Relaxed surfaces of SrAg (Pnma)

Miller indices refer to the conventional cell with roughly a = 41.3 Å, b = 4.8 Å, c = 6.4 Å. A slab's termination, or an adsorbate's site, needn't be the most stable one. Unless it was free, the lattice is the bulk crystal's, which may come from another functional.

A (301) slab with Sr14 beyond the crystal's formula (36 Ag and 50 Sr atoms), relaxed in r2SCAN:
86
Lattice="4.7638 0 0 0 45.8429 0 0 0 29.5647" pbc="T T F"
Sr 1.191 41.014 7.843
Sr 3.573 44.632 7.962
Sr 3.573 36.508 8.523
Sr 1.191 23.67 8.796
Sr 3.573 31.825 8.846
Sr 3.573 27.284 9.128
Sr 1.191 19.32 9.156
Sr 1.191 14.916 9.517
Ag 3.573 21.637 9.872
Ag 1.191 43.988 10.013
Sr 1.191 5.902 10.057
Ag 3.573 17.131 10.214
Sr 3.573 9.553 10.306
Sr 1.191 1.562 10.372
Sr 1.191 38.473 11.136
Ag 3.573 3.869 11.177
Ag 1.191 26.329 11.16
Sr 3.573 41.914 11.169
Ag 3.573 45.244 11.187
Sr 1.191 34.174 11.308
Ag 1.191 21.769 11.449
Sr 1.191 29.691 11.627
Ag 1.191 17.311 11.766
Ag 3.573 36.403 11.971
Sr 3.573 24.127 12.094
Ag 1.191 8.533 12.322
Ag 3.573 31.985 12.257
Ag 3.573 27.481 12.407
Sr 3.573 19.633 12.452
Ag 1.191 3.995 12.717
Sr 1.191 11.82 12.796
Sr 3.573 15.261 12.931
Sr 3.573 6.341 13.343
Ag 1.191 40.961 13.364
Sr 1.191 44.31 13.409
Ag 3.573 9.709 13.577
Ag 1.191 36.482 13.687
Sr 3.573 1.876 13.813
Ag 1.191 32.084 13.928
Sr 3.573 38.777 14.343
Ag 3.573 42.157 14.481
Sr 1.191 26.501 14.562
Sr 3.573 34.348 14.651
Sr 1.191 22.107 14.914
Sr 3.573 29.955 15.003
Ag 1.191 14.298 15.083
Sr 1.191 17.678 15.221
Ag 3.573 24.372 15.637
Sr 1.191 8.736 15.751
Ag 3.573 19.973 15.878
Ag 1.191 0.903 15.988
Sr 1.191 4.272 16.222
Sr 3.573 12.145 16.156
Ag 3.573 15.495 16.201
Sr 1.191 41.194 16.634
Ag 3.573 6.617 16.848
Sr 3.573 44.636 16.769
Sr 1.191 36.823 17.113
Ag 3.573 2.079 17.243
Ag 1.191 28.975 17.157
Ag 1.191 24.471 17.308
Sr 1.191 32.329 17.471
Ag 1.191 20.052 17.594
Ag 3.573 39.144 17.799
Sr 3.573 26.764 17.938
Ag 3.573 34.687 18.116
Sr 3.573 22.282 18.257
Ag 1.191 6.744 18.388
Ag 1.191 11.212 18.377
Sr 1.191 14.542 18.396
Sr 3.573 17.982 18.428
Ag 3.573 30.127 18.405
Sr 3.573 9.051 19.193
Sr 1.191 1.059 19.259
Ag 1.191 39.325 19.351
Sr 3.573 4.71 19.507
Ag 3.573 12.467 19.551
Ag 1.191 34.818 19.692
Sr 3.573 41.54 20.047
Sr 1.191 29.171 20.436
Sr 3.573 37.136 20.408
Sr 1.191 24.63 20.718
Sr 3.573 32.785 20.769
Sr 1.191 19.947 21.042
Sr 1.191 11.823 21.603
Sr 3.573 15.441 21.722

A (301) slab (40 Ag and 40 Sr atoms), relaxed in r2SCAN:
80
Lattice="4.7638 0 0 0 45.8429 0 0 0 27.2433" pbc="T T F"
Sr 1.191 26.517 8.135
Sr 1.191 22.134 8.468
Ag 1.191 14.531 8.589
Sr 1.191 17.779 8.722
Sr 1.191 8.627 8.932
Ag 1.191 1.078 9.02
Ag 3.573 24.423 9.141
Sr 1.191 4.337 9.177
Sr 3.573 12.321 9.179
Sr 1.191 40.967 9.356
Ag 3.573 20 9.522
Ag 3.573 15.64 9.636
Sr 3.573 44.696 9.6
Sr 1.191 36.569 9.774
Ag 3.573 6.579 9.986
Ag 3.573 2.177 10.07
Sr 1.191 32.115 10.177
Ag 1.191 28.834 10.437
Ag 3.573 38.911 10.443
Ag 1.191 24.508 10.72
Ag 3.573 34.428 10.859
Ag 1.191 20.113 11.089
Ag 1.191 11.216 11.26
Ag 3.573 30.086 11.315
Sr 3.573 26.791 11.391
Ag 1.191 6.674 11.55
Sr 1.191 14.571 11.724
Ag 1.191 43.595 11.678
Sr 3.573 22.386 11.786
Ag 1.191 39.041 11.996
Sr 1.191 1.114 12.156
Sr 3.573 9.032 12.212
Sr 3.573 17.977 12.16
Ag 1.191 34.603 12.393
Ag 3.573 12.361 12.505
Sr 3.573 4.539 12.59
Sr 3.573 41.425 12.622
Ag 3.573 44.745 12.93
Sr 3.573 36.92 13.052
Sr 1.191 29.228 13.648
Sr 3.573 32.534 13.596
Sr 1.191 24.842 14.191
Ag 1.191 17.017 14.314
Sr 1.191 20.337 14.622
Ag 1.191 3.558 14.738
Sr 1.191 11.379 14.654
Ag 3.573 27.158 14.85
Sr 1.191 6.887 15.032
Sr 3.573 14.805 15.087
Sr 1.191 43.785 15.083
Ag 3.573 22.721 15.248
Sr 3.573 1.348 15.52
Sr 1.191 39.376 15.457
Ag 3.573 18.167 15.565
Ag 3.573 9.244 15.693
Ag 1.191 31.676 15.928
Sr 1.191 34.971 15.852
Ag 3.573 4.703 15.983
Ag 3.573 41.648 16.154
Ag 1.191 27.333 16.384
Ag 3.573 37.254 16.523
Ag 1.191 22.851 16.801
Ag 3.573 32.928 16.807
Sr 3.573 29.647 17.067
Ag 1.191 13.742 17.174
Ag 1.191 9.34 17.257
Sr 3.573 25.193 17.469
Ag 1.191 0.279 17.607
Sr 1.191 17.066 17.643
Ag 1.191 41.762 17.721
Sr 3.573 20.795 17.887
Sr 1.191 3.598 18.064
Sr 3.573 11.582 18.066
Ag 1.191 37.339 18.102
Ag 3.573 14.841 18.224
Sr 3.573 7.292 18.311
Sr 3.573 43.983 18.521
Ag 3.573 1.388 18.654
Sr 3.573 39.627 18.776
Sr 3.573 35.244 19.108

A (301) slab (80 Ag and 80 Sr atoms), relaxed in r2SCAN:
160
Lattice="4.7638 0 0 0 91.6859 0 0 0 27.2433" pbc="T T F"
Sr 1.191 72.076 7.728
Sr 3.573 75.613 7.982
Sr 1.191 22.001 8.189
Sr 1.191 67.782 8.189
Ag 1.191 14.443 8.435
Ag 1.191 60.216 8.446
Sr 1.191 17.689 8.498
Sr 1.191 63.457 8.499
Sr 1.191 8.563 8.897
Ag 3.573 24.104 8.949
Sr 1.191 54.347 8.912
Ag 3.573 70.074 8.878
Sr 3.573 12.247 9.07
Sr 3.573 58.025 9.082
Ag 1.191 1.046 9.156
Sr 1.191 4.297 9.234
Ag 1.191 46.838 9.158
Sr 1.191 50.084 9.248
Ag 3.573 19.919 9.267
Ag 3.573 65.682 9.277
Ag 3.573 15.565 9.467
Ag 3.573 61.345 9.475
Sr 1.191 40.941 9.628
Sr 1.191 86.855 9.6
Sr 3.573 44.639 9.791
Sr 3.573 90.538 9.789
Ag 3.573 6.542 9.999
Ag 3.573 52.329 10.015
Ag 1.191 74.811 10.002
Sr 1.191 36.626 10.104
Sr 1.191 82.529 10.063
Ag 3.573 2.169 10.183
Ag 3.573 47.956 10.194
Ag 1.191 29.06 10.305
Ag 1.191 24.431 10.428
Sr 1.191 32.315 10.389
Ag 1.191 70.231 10.432
Sr 1.191 78.175 10.431
Ag 3.573 84.82 10.726
Ag 1.191 20.044 10.832
Sr 3.573 26.832 10.796
Ag 3.573 38.918 10.769
Ag 1.191 65.822 10.841
Sr 3.573 72.61 11.006
Ag 1.191 11.186 11.175
Ag 3.573 34.542 11.165
Ag 1.191 56.968 11.19
Ag 3.573 75.999 11.227
Ag 3.573 80.44 11.203
Ag 3.573 30.18 11.317
Sr 3.573 22.329 11.527
Sr 3.573 68.114 11.511
Ag 1.191 6.67 11.565
Sr 1.191 14.537 11.575
Ag 1.191 52.456 11.582
Sr 1.191 60.32 11.584
Sr 3.573 17.942 11.942
Ag 1.191 43.588 11.893
Ag 1.191 89.486 11.886
Sr 3.573 63.719 11.954
Sr 3.573 9.028 12.176
Sr 3.573 54.813 12.192
Sr 1.191 1.156 12.293
Ag 1.191 39.07 12.312
Sr 1.191 46.944 12.299
Ag 1.191 84.973 12.286
Ag 3.573 12.349 12.401
Ag 3.573 58.133 12.416
Sr 3.573 4.568 12.654
Sr 3.573 50.354 12.668
Ag 1.191 80.561 12.745
Ag 1.191 34.679 12.755
Sr 3.573 41.445 12.889
Sr 3.573 87.339 12.874
Ag 3.573 44.759 13.121
Ag 3.573 90.657 13.119
Sr 1.191 29.192 13.445
Sr 3.573 36.928 13.436
Sr 1.191 75.032 13.393
Sr 3.573 82.858 13.378
Sr 1.191 24.834 13.808
Sr 3.573 32.569 13.798
Sr 1.191 70.589 13.865
Sr 3.573 78.415 13.85
Ag 1.191 17.003 14.122
Ag 1.191 62.79 14.124
Sr 1.191 20.316 14.355
Sr 1.191 66.108 14.369
Ag 3.573 27.083 14.489
Ag 3.573 72.887 14.498
Sr 1.191 11.408 14.575
Sr 1.191 57.193 14.589
Ag 1.191 3.629 14.827
Ag 1.191 49.413 14.842
Sr 3.573 14.817 14.944
Ag 3.573 22.692 14.931
Sr 3.573 60.605 14.95
Ag 3.573 68.474 14.957
Sr 1.191 6.949 15.052
Sr 1.191 52.734 15.068
Sr 1.191 43.82 15.301
Sr 1.191 89.728 15.289
Ag 3.573 18.174 15.35
Ag 3.573 63.962 15.357
Sr 3.573 1.441 15.66
Ag 3.573 9.306 15.662
Sr 1.191 39.432 15.716
Sr 3.573 47.225 15.668
Ag 3.573 55.092 15.678
Sr 1.191 85.334 15.732
Ag 1.191 31.582 15.927
Ag 1.191 73.008 16.041
Ag 1.191 77.448 16.016
Ag 3.573 4.794 16.053
Ag 1.191 27.22 16.078
Ag 3.573 50.576 16.068
Sr 1.191 80.838 16.238
Sr 1.191 34.929 16.447
Ag 3.573 41.718 16.411
Ag 3.573 87.626 16.402
Ag 1.191 22.844 16.474
Ag 1.191 68.628 16.517
Ag 3.573 37.331 16.815
Sr 3.573 75.272 16.812
Ag 3.573 83.216 16.812
Sr 3.573 29.447 16.854
Ag 3.573 32.702 16.938
Ag 1.191 13.806 17.05
Sr 3.573 25.136 17.139
Ag 1.191 59.593 17.06
Ag 1.191 9.433 17.228
Ag 1.191 55.22 17.244
Sr 3.573 70.919 17.18
Ag 3.573 78.636 17.241
Sr 1.191 17.123 17.452
Sr 1.191 62.91 17.455
Sr 3.573 20.821 17.616
Sr 3.573 66.592 17.643
Ag 1.191 0.417 17.768
Ag 1.191 46.197 17.776
Sr 3.573 11.678 17.995
Ag 1.191 41.843 17.976
Sr 3.573 57.465 18.009
Ag 1.191 87.765 17.966
Ag 3.573 14.924 18.085
Ag 3.573 60.716 18.088
Sr 1.191 3.736 18.161
Sr 1.191 49.514 18.174
Sr 3.573 7.414 18.331
Ag 1.191 37.658 18.295
Sr 3.573 53.199 18.346
Ag 1.191 83.374 18.366
Sr 3.573 44.073 18.745
Sr 3.573 89.991 18.744
Ag 3.573 1.546 18.797
Ag 3.573 47.318 18.808
Sr 3.573 39.761 19.054
Sr 3.573 85.666 19.055
Sr 1.191 77.835 19.261
Sr 3.573 81.372 19.515

A (301) slab with Sr16 beyond the crystal's formula (36 Ag and 52 Sr atoms), relaxed in r2SCAN:
88
Lattice="4.7638 0 0 0 45.8429 0 0 0 29.7355" pbc="T T F"
Sr 3.573 11.369 7.776
Sr 1.191 3.192 7.969
Sr 3.573 6.866 8.095
Sr 3.573 44.49 8.629
Sr 1.191 31.645 8.867
Sr 3.573 39.802 8.94
Sr 1.191 27.292 9.214
Sr 3.573 35.259 9.216
Sr 1.191 22.869 9.571
Ag 3.573 29.608 9.936
Ag 1.191 6.053 10.148
Sr 1.191 13.914 10.153
Sr 3.573 17.542 10.348
Ag 3.573 25.096 10.266
Sr 1.191 9.47 10.549
Ag 3.573 11.835 11.108
Sr 1.191 0.61 11.246
Ag 1.191 34.298 11.243
Sr 3.573 4.031 11.294
Ag 3.573 7.325 11.356
Sr 1.191 42.147 11.406
Ag 1.191 29.736 11.515
Sr 1.191 37.661 11.717
Ag 1.191 25.274 11.811
Ag 3.573 44.382 12.077
Sr 3.573 32.09 12.17
Ag 1.191 16.509 12.397
Ag 3.573 39.955 12.352
Sr 3.573 27.596 12.508
Ag 3.573 35.445 12.493
Ag 1.191 11.969 12.791
Sr 1.191 19.775 12.844
Sr 3.573 23.218 12.974
Sr 3.573 14.283 13.433
Ag 1.191 3.089 13.488
Sr 1.191 6.421 13.554
Ag 3.573 17.65 13.63
Ag 1.191 44.455 13.794
Sr 3.573 9.869 13.908
Ag 1.191 40.051 14.023
Sr 3.573 0.9 14.461
Ag 3.573 4.27 14.61
Sr 1.191 34.459 14.643
Sr 3.573 42.313 14.751
Sr 1.191 30.062 14.984
Ag 1.191 22.261 15.125
Sr 3.573 37.916 15.092
Sr 1.191 25.631 15.274
Ag 3.573 32.323 15.713
Sr 1.191 16.663 15.828
Ag 3.573 27.919 15.941
Ag 1.191 8.881 16.105
Sr 3.573 20.11 16.181
Ag 3.573 23.443 16.248
Sr 1.191 12.249 16.303
Sr 1.191 3.313 16.761
Sr 3.573 6.756 16.891
Ag 3.573 14.563 16.944
Ag 1.191 36.929 17.242
Sr 1.191 44.778 17.227
Ag 3.573 10.022 17.339
Ag 1.191 32.419 17.384
Sr 1.191 40.285 17.566
Ag 1.191 27.992 17.658
Ag 3.573 1.257 17.924
Sr 3.573 34.713 18.018
Ag 3.573 42.638 18.221
Sr 3.573 30.227 18.329
Ag 1.191 19.206 18.379
Sr 1.191 22.5 18.441
Sr 3.573 25.921 18.49
Ag 3.573 38.077 18.492
Ag 1.191 14.696 18.627
Sr 3.573 17.062 19.187
Sr 1.191 8.99 19.387
Ag 1.191 1.436 19.469
Sr 3.573 12.617 19.582
Ag 3.573 20.478 19.587
Ag 1.191 42.767 19.799
Sr 3.573 3.662 20.165
Sr 1.191 37.116 20.52
Sr 3.573 45.083 20.521
Sr 1.191 32.573 20.796
Sr 3.573 40.729 20.868
Sr 1.191 27.885 21.107
Sr 1.191 19.665 21.641
Sr 3.573 23.339 21.766
Sr 1.191 15.163 21.96

A (301) slab with Ag2 beyond the crystal's formula (40 Ag and 38 Sr atoms), relaxed in r2SCAN:
78
Lattice="4.7638 0 0 0 45.8429 0 0 0 26.5155" pbc="T T F"
Sr 1.191 21.982 7.855
Ag 1.191 14.425 8.097
Sr 1.191 17.672 8.166
Sr 1.191 8.548 8.539
Ag 3.573 24.086 8.61
Sr 3.573 12.225 8.726
Ag 1.191 1.027 8.765
Sr 1.191 4.278 8.862
Ag 3.573 19.899 8.938
Ag 3.573 15.545 9.132
Sr 1.191 40.948 9.228
Sr 3.573 44.663 9.394
Ag 3.573 6.523 9.636
Sr 1.191 36.624 9.712
Ag 3.573 2.141 9.802
Ag 1.191 29.05 9.949
Sr 1.191 32.307 10.012
Ag 1.191 24.415 10.091
Sr 3.573 26.82 10.449
Ag 3.573 38.923 10.375
Ag 1.191 20.027 10.502
Ag 1.191 11.163 10.832
Ag 3.573 34.539 10.782
Ag 3.573 30.172 10.956
Ag 1.191 6.646 11.203
Sr 1.191 14.513 11.238
Sr 3.573 22.315 11.194
Ag 1.191 43.607 11.496
Sr 3.573 17.923 11.612
Sr 3.573 9.002 11.823
Sr 1.191 1.122 11.907
Ag 1.191 39.077 11.916
Ag 3.573 12.325 12.062
Sr 3.573 4.54 12.285
Ag 1.191 34.679 12.37
Sr 3.573 41.459 12.49
Ag 3.573 44.777 12.725
Sr 3.573 36.934 13.046
Sr 1.191 29.189 13.09
Sr 3.573 32.573 13.425
Sr 1.191 24.828 13.469
Ag 1.191 16.985 13.791
Sr 1.191 20.303 14.025
Ag 3.573 27.082 14.145
Sr 1.191 11.379 14.231
Ag 1.191 3.594 14.454
Sr 3.573 14.796 14.608
Ag 3.573 22.685 14.6
Sr 1.191 6.917 14.692
Sr 1.191 43.838 14.904
Ag 3.573 18.155 15.02
Sr 3.573 1.406 15.278
Ag 3.573 9.273 15.313
Sr 1.191 39.447 15.322
Ag 1.191 31.59 15.56
Ag 3.573 4.755 15.684
Ag 1.191 27.223 15.733
Ag 3.573 41.734 16.013
Ag 1.191 22.838 16.14
Sr 1.191 34.942 16.066
Ag 3.573 37.346 16.425
Sr 3.573 29.455 16.503
Ag 3.573 32.711 16.566
Ag 1.191 13.778 16.713
Sr 3.573 25.138 16.803
Ag 1.191 9.396 16.879
Sr 1.191 17.099 17.121
Sr 3.573 20.814 17.288
Ag 1.191 0.374 17.383
Ag 1.191 41.863 17.577
Sr 3.573 11.641 17.654
Sr 1.191 3.694 17.789
Ag 3.573 14.891 17.75
Ag 1.191 37.676 17.906
Sr 3.573 7.371 17.977
Sr 3.573 44.09 18.349
Ag 3.573 1.494 18.418
Sr 3.573 39.78 18.661

A (10 1 0) slab with O added as an adsorbate (60 Ag, 1 O and 60 Sr atoms), relaxed in RPBE with the first 60 atoms held:
121
Lattice="6.5481 0 0 0 64.8478 0 0 0 22.9788" pbc="T T F"
Ag 5.671 5.743 6.627
Ag 0.678 12.233 6.63
Ag 5.688 18.714 6.623
Ag 4.135 25.201 6.616
Ag 5.699 31.688 6.63
Ag 4.151 38.167 6.627
Ag 2.596 44.657 6.63
Ag 4.134 51.138 6.623
Ag 5.687 57.625 6.616
Ag 4.123 64.112 6.63
Sr 4.167 2.686 6.784
Sr 5.709 9.18 6.769
Sr 0.642 15.657 6.785
Sr 5.65 22.144 6.776
Sr 4.194 28.632 6.781
Sr 5.655 35.11 6.784
Sr 4.113 41.604 6.769
Sr 2.632 48.08 6.785
Sr 4.172 54.568 6.776
Sr 5.628 61.056 6.781
Sr 0.851 0.037 7.466
Sr 2.403 6.529 7.458
Sr 3.956 13.007 7.468
Sr 2.409 19.498 7.457
Sr 0.865 25.984 7.459
Sr 2.423 32.461 7.466
Sr 0.871 38.953 7.458
Sr 5.866 45.431 7.468
Sr 0.865 51.922 7.457
Sr 2.409 58.408 7.459
Ag 0.829 3.487 7.593
Ag 2.382 9.973 7.585
Ag 3.981 16.456 7.592
Ag 2.429 22.942 7.589
Ag 0.861 29.426 7.6
Ag 2.445 35.911 7.593
Ag 0.892 42.396 7.585
Ag 5.841 48.88 7.592
Ag 0.845 55.366 7.589
Ag 2.413 61.85 7.6
Ag 0.757 8.523 9.633
Ag 4.055 21.493 9.635
Ag 2.517 40.947 9.633
Ag 5.767 53.917 9.635
Ag 5.722 2.031 9.657
Ag 5.637 15.003 9.656
Ag 5.758 27.979 9.651
Ag 4.1 34.455 9.657
Ag 4.185 47.427 9.656
Ag 4.064 60.403 9.651
Sr 5.723 5.471 9.899
Sr 0.69 11.953 9.901
Sr 5.637 18.445 9.896
Sr 4.129 24.931 9.897
Sr 5.703 31.405 9.9
Sr 4.099 37.895 9.899
Sr 2.584 44.377 9.901
Sr 4.185 50.869 9.896
Sr 5.693 57.355 9.897
Sr 4.119 63.829 9.9
Sr 2.363 2.859 10.584
Sr 3.968 9.348 10.581
Sr 2.448 15.83 10.58
Sr 0.842 22.316 10.581
Sr 2.42 28.782 10.583
Sr 0.892 35.268 10.566
Sr 5.897 41.799 10.609
Sr 0.832 48.276 10.578
Sr 2.433 54.752 10.585
Sr 0.85 61.22 10.585
Ag 2.366 6.304 10.821
Ag 4.026 12.782 10.844
Ag 2.447 19.274 10.819
Ag 0.792 25.745 10.824
Ag 2.473 32.219 10.827
Ag 5.829 45.244 10.824
Ag 0.831 51.714 10.821
Ag 2.478 58.181 10.826
Ag 0.785 64.662 10.842
Ag 0.889 38.739 10.863
Ag 2.411 37.138 12.816
Ag 0.71 4.858 12.888
Ag 5.655 11.336 12.897
Ag 4.099 17.819 12.885
Ag 5.686 24.296 12.881
Ag 4.104 30.771 12.892
Ag 4.197 43.855 12.861
Ag 5.725 50.276 12.888
Ag 4.135 56.745 12.885
Ag 5.704 63.221 12.895
Sr 5.688 1.811 13.019
Sr 0.685 8.302 13.011
Sr 5.672 14.774 13.018
Sr 4.121 21.264 13.013
Sr 5.68 27.728 13.017
Sr 4.098 34.186 13.007
Sr 4.166 47.243 13.013
Sr 5.705 53.715 13.016
Sr 4.136 60.181 13.018
Sr 2.658 40.713 13.232
Sr 3.919 5.659 13.689
Sr 2.434 12.128 13.707
Sr 0.89 18.622 13.688
Sr 2.351 25.087 13.693
Sr 0.878 31.551 13.694
Sr 0.882 44.566 13.703
Sr 2.389 51.078 13.691
Sr 0.92 57.539 13.695
Sr 2.378 64.017 13.701
Ag 2.423 2.6 13.861
Ag 3.951 9.078 13.856
Ag 2.389 15.564 13.858
Ag 0.847 22.036 13.855
Ag 2.408 28.509 13.874
Ag 0.808 34.931 13.879
Sr 5.692 38.112 13.884
Ag 5.947 41.658 13.921
Ag 0.899 48.024 13.858
Ag 2.431 54.487 13.863
Ag 0.859 60.965 13.873
O 4.489 39.916 14.23

A (10 1 0) slab with O added as an adsorbate (60 Ag, 1 O and 60 Sr atoms), relaxed in RPBE with the first 60 atoms held:
121
Lattice="6.5481 0 0 0 64.8478 0 0 0 22.9788" pbc="T T F"
Ag 5.671 5.743 6.627
Ag 0.678 12.233 6.63
Ag 5.688 18.714 6.623
Ag 4.135 25.201 6.616
Ag 5.699 31.688 6.63
Ag 4.151 38.167 6.627
Ag 2.596 44.657 6.63
Ag 4.134 51.138 6.623
Ag 5.687 57.625 6.616
Ag 4.123 64.112 6.63
Sr 4.167 2.686 6.784
Sr 5.709 9.18 6.769
Sr 0.642 15.657 6.785
Sr 5.65 22.144 6.776
Sr 4.194 28.632 6.781
Sr 5.655 35.11 6.784
Sr 4.113 41.604 6.769
Sr 2.632 48.08 6.785
Sr 4.172 54.568 6.776
Sr 5.628 61.056 6.781
Sr 0.851 0.037 7.466
Sr 2.403 6.529 7.458
Sr 3.956 13.007 7.468
Sr 2.409 19.498 7.457
Sr 0.865 25.984 7.459
Sr 2.423 32.461 7.466
Sr 0.871 38.953 7.458
Sr 5.866 45.431 7.468
Sr 0.865 51.922 7.457
Sr 2.409 58.408 7.459
Ag 0.829 3.487 7.593
Ag 2.382 9.973 7.585
Ag 3.981 16.456 7.592
Ag 2.429 22.942 7.589
Ag 0.861 29.426 7.6
Ag 2.445 35.911 7.593
Ag 0.892 42.396 7.585
Ag 5.841 48.88 7.592
Ag 0.845 55.366 7.589
Ag 2.413 61.85 7.6
Ag 0.757 8.523 9.633
Ag 4.055 21.493 9.635
Ag 2.517 40.947 9.633
Ag 5.767 53.917 9.635
Ag 5.722 2.031 9.657
Ag 5.637 15.003 9.656
Ag 5.758 27.979 9.651
Ag 4.1 34.455 9.657
Ag 4.185 47.427 9.656
Ag 4.064 60.403 9.651
Sr 5.723 5.471 9.899
Sr 0.69 11.953 9.901
Sr 5.637 18.445 9.896
Sr 4.129 24.931 9.897
Sr 5.703 31.405 9.9
Sr 4.099 37.895 9.899
Sr 2.584 44.377 9.901
Sr 4.185 50.869 9.896
Sr 5.693 57.355 9.897
Sr 4.119 63.829 9.9
Sr 2.363 2.857 10.584
Sr 3.967 9.35 10.582
Sr 2.447 15.837 10.583
Sr 0.843 22.335 10.586
Sr 2.426 28.823 10.597
Sr 0.91 35.285 10.605
Sr 0.792 48.22 10.587
Sr 2.423 54.739 10.578
Sr 0.851 61.215 10.585
Ag 0.917 38.623 10.682
Ag 2.365 6.304 10.822
Ag 4.025 12.786 10.845
Ag 2.447 19.286 10.822
Ag 0.794 25.776 10.832
Sr 5.944 41.679 10.768
Ag 0.81 51.68 10.818
Ag 2.478 58.171 10.826
Ag 0.784 64.659 10.843
Ag 2.503 32.279 10.857
Ag 5.736 45.108 11.006
Ag 0.709 4.856 12.888
Ag 5.653 11.343 12.899
Ag 4.098 17.841 12.889
Ag 5.692 24.35 12.89
Ag 4.122 30.895 12.92
Ag 2.564 37.426 12.892
Sr 2.547 40.792 12.888
Ag 3.708 43.878 12.867
Ag 5.668 50.193 12.875
Ag 4.13 56.714 12.881
Ag 5.703 63.209 12.896
Sr 5.688 1.805 13.021
Sr 0.684 8.305 13.012
Sr 5.67 14.789 13.019
Sr 4.122 21.301 13.013
Sr 5.69 27.82 13.024
Sr 4.143 34.413 13.047
Sr 5.684 53.664 13.009
Sr 4.136 60.16 13.019
O 0.195 41.137 13.135
Sr 4.09 47.13 13.095
Sr 6.037 38.872 13.643
Sr 3.918 5.657 13.688
Sr 2.432 12.138 13.706
Sr 0.888 18.652 13.688
Sr 2.36 25.159 13.693
Sr 0.895 31.733 13.7
Sr 2.346 50.996 13.677
Sr 0.919 57.507 13.691
Sr 2.376 64.005 13.701
Ag 2.415 54.434 13.847
Ag 2.422 2.594 13.861
Ag 3.949 9.082 13.856
Ag 2.386 15.583 13.859
Ag 0.852 22.084 13.859
Ag 2.415 28.623 13.881
Ag 0.858 35.238 13.881
Ag 0.852 47.992 13.863
Ag 0.859 60.945 13.87
Sr 0.154 43.303 14.123
Ag 3.484 42.738 15.474

A (10 1 0) slab with O added as an adsorbate (60 Ag, 1 O and 60 Sr atoms), relaxed in RPBE with the first 60 atoms held:
121
Lattice="6.5481 0 0 0 64.8478 0 0 0 22.9788" pbc="T T F"
Ag 5.671 5.743 6.627
Ag 0.678 12.233 6.63
Ag 5.688 18.714 6.623
Ag 4.135 25.201 6.616
Ag 5.699 31.688 6.63
Ag 4.151 38.167 6.627
Ag 2.596 44.657 6.63
Ag 4.134 51.138 6.623
Ag 5.687 57.625 6.616
Ag 4.123 64.112 6.63
Sr 4.167 2.686 6.784
Sr 5.709 9.18 6.769
Sr 0.642 15.657 6.785
Sr 5.65 22.144 6.776
Sr 4.194 28.632 6.781
Sr 5.655 35.11 6.784
Sr 4.113 41.604 6.769
Sr 2.632 48.08 6.785
Sr 4.172 54.568 6.776
Sr 5.628 61.056 6.781
Sr 0.851 0.037 7.466
Sr 2.403 6.529 7.458
Sr 3.956 13.007 7.468
Sr 2.409 19.498 7.457
Sr 0.865 25.984 7.459
Sr 2.423 32.461 7.466
Sr 0.871 38.953 7.458
Sr 5.866 45.431 7.468
Sr 0.865 51.922 7.457
Sr 2.409 58.408 7.459
Ag 0.829 3.487 7.593
Ag 2.382 9.973 7.585
Ag 3.981 16.456 7.592
Ag 2.429 22.942 7.589
Ag 0.861 29.426 7.6
Ag 2.445 35.911 7.593
Ag 0.892 42.396 7.585
Ag 5.841 48.88 7.592
Ag 0.845 55.366 7.589
Ag 2.413 61.85 7.6
Ag 0.757 8.523 9.633
Ag 4.055 21.493 9.635
Ag 2.517 40.947 9.633
Ag 5.767 53.917 9.635
Ag 5.722 2.031 9.657
Ag 5.637 15.003 9.656
Ag 5.758 27.979 9.651
Ag 4.1 34.455 9.657
Ag 4.185 47.427 9.656
Ag 4.064 60.403 9.651
Sr 5.723 5.471 9.899
Sr 0.69 11.953 9.901
Sr 5.637 18.445 9.896
Sr 4.129 24.931 9.897
Sr 5.703 31.405 9.9
Sr 4.099 37.895 9.899
Sr 2.584 44.377 9.901
Sr 4.185 50.869 9.896
Sr 5.693 57.355 9.897
Sr 4.119 63.829 9.9
Sr 2.367 2.887 10.589
Sr 2.42 15.882 10.568
Sr 0.833 22.336 10.583
Sr 2.425 28.798 10.586
Sr 0.91 35.284 10.584
Sr 5.854 41.774 10.582
Sr 0.827 48.257 10.583
Sr 2.433 54.75 10.585
Sr 0.851 61.229 10.59
Sr 3.717 9.585 10.749
Ag 2.372 6.35 10.825
Ag 2.429 19.305 10.817
Ag 0.796 25.762 10.827
Ag 2.488 32.24 10.842
Ag 0.907 38.73 10.822
Ag 5.798 45.208 10.844
Ag 0.829 51.704 10.821
Ag 2.481 58.183 10.829
Ag 0.788 64.681 10.848
Ag 4.135 12.945 10.86
O 1.75 10.567 11.768
Ag 0.718 4.94 12.881
Sr 0.757 8.68 12.869
Ag 4.062 17.884 12.888
Ag 5.683 24.338 12.888
Ag 4.117 30.804 12.897
Ag 2.562 37.286 12.889
Ag 4.168 43.765 12.899
Ag 5.726 50.254 12.889
Ag 4.134 56.747 12.888
Ag 5.709 63.255 12.901
Sr 5.697 1.875 13.022
Sr 4.103 21.316 13.014
Sr 5.686 27.766 13.019
Sr 4.132 34.24 13.02
Sr 2.589 40.731 13.012
Sr 4.153 47.207 13.019
Sr 5.702 53.707 13.014
Sr 4.137 60.198 13.022
Ag 5.408 11.543 13.142
Sr 5.585 14.905 13.084
Sr 2.237 12.081 13.474
Sr 3.931 5.772 13.68
Sr 0.863 18.691 13.693
Sr 2.351 25.134 13.698
Sr 0.894 31.601 13.702
Sr 5.902 38.088 13.69
Sr 0.843 44.56 13.707
Sr 2.387 51.061 13.69
Sr 0.919 57.547 13.694
Sr 2.384 64.061 13.702
Ag 2.298 15.636 13.831
Ag 2.433 2.682 13.868
Ag 0.835 22.089 13.866
Ag 2.415 28.552 13.876
Ag 0.85 35.029 13.864
Ag 5.871 41.507 13.859
Ag 0.888 47.998 13.861
Ag 2.425 54.484 13.859
Ag 0.863 60.99 13.876
Ag 4.09 9.119 14.122
